Relaxed structures from a DFT study of one Cl atom on free-standing pristine monolayer h-BN

They can include metastable forms, forms that only their symmetry keeps from distorting, and reference structures, such as a clean host or a free molecule. Many lattices were held, and may come from another functional. Learned potentials proposed many of the starting structures, and made any amorphous part.

A sheet (36 B, 1 Cl and 36 N atoms, net moment 1 μB), relaxed in r2SCAN+rVV10:
73
Lattice="14.9898 0 0 -7.4949 12.9816 0 0 0 14" pbc="T T F"
N 1.248 0.699 5.701
N 3.745 0.702 5.702
N 6.244 0.702 5.7
N 8.743 0.702 5.701
N 11.242 0.702 5.704
N 13.739 0.699 5.702
B -0.002 1.401 5.734
B 2.498 1.422 5.707
B 4.996 1.423 5.701
B 7.494 1.423 5.7
B 9.992 1.423 5.702
B 12.49 1.422 5.708
N 2.499 2.866 5.702
N 4.996 2.865 5.698
N 7.494 2.865 5.698
N 9.991 2.865 5.698
N 12.488 2.866 5.701
B -1.269 3.597 5.734
B 1.266 3.597 5.734
B 3.75 3.588 5.701
B 6.245 3.587 5.698
B 8.742 3.587 5.697
B 11.238 3.588 5.7
N -1.252 5.03 5.702
N 1.25 5.03 5.702
N 3.747 5.029 5.7
N 6.245 5.029 5.697
N 8.743 5.029 5.697
N 11.24 5.029 5.699
B -2.503 5.752 5.7
B -0.001 5.75 5.708
B 2.5 5.752 5.701
B 4.997 5.751 5.698
B 7.494 5.75 5.697
B 9.991 5.751 5.698
N -2.5 7.193 5.697
N -0.001 7.191 5.702
N 2.498 7.193 5.698
N 4.996 7.192 5.697
N 7.494 7.192 5.696
N 9.992 7.192 5.696
B -3.749 7.914 5.697
B -1.251 7.913 5.7
B 1.248 7.913 5.702
B 3.747 7.914 5.699
B 6.245 7.913 5.697
B 8.743 7.913 5.697
N -3.749 9.356 5.697
N -1.25 9.355 5.7
N 1.248 9.355 5.701
N 3.746 9.356 5.699
N 6.245 9.355 5.698
N 8.743 9.355 5.697
B -4.998 10.076 5.697
B -2.5 10.077 5.698
B -0.001 10.077 5.701
B 2.497 10.077 5.701
B 4.995 10.076 5.699
B 7.494 10.076 5.698
N -4.998 11.518 5.697
N -2.5 11.52 5.699
N -0.001 11.519 5.702
N 2.497 11.52 5.702
N 4.995 11.518 5.699
N 7.494 11.518 5.699
B -6.246 12.237 5.699
B -3.749 12.24 5.7
B -1.251 12.241 5.701
B 1.248 12.241 5.702
B 3.746 12.24 5.703
B 6.244 12.237 5.701
N -0.001 2.865 5.753
Cl -0.003 2.86 8.304
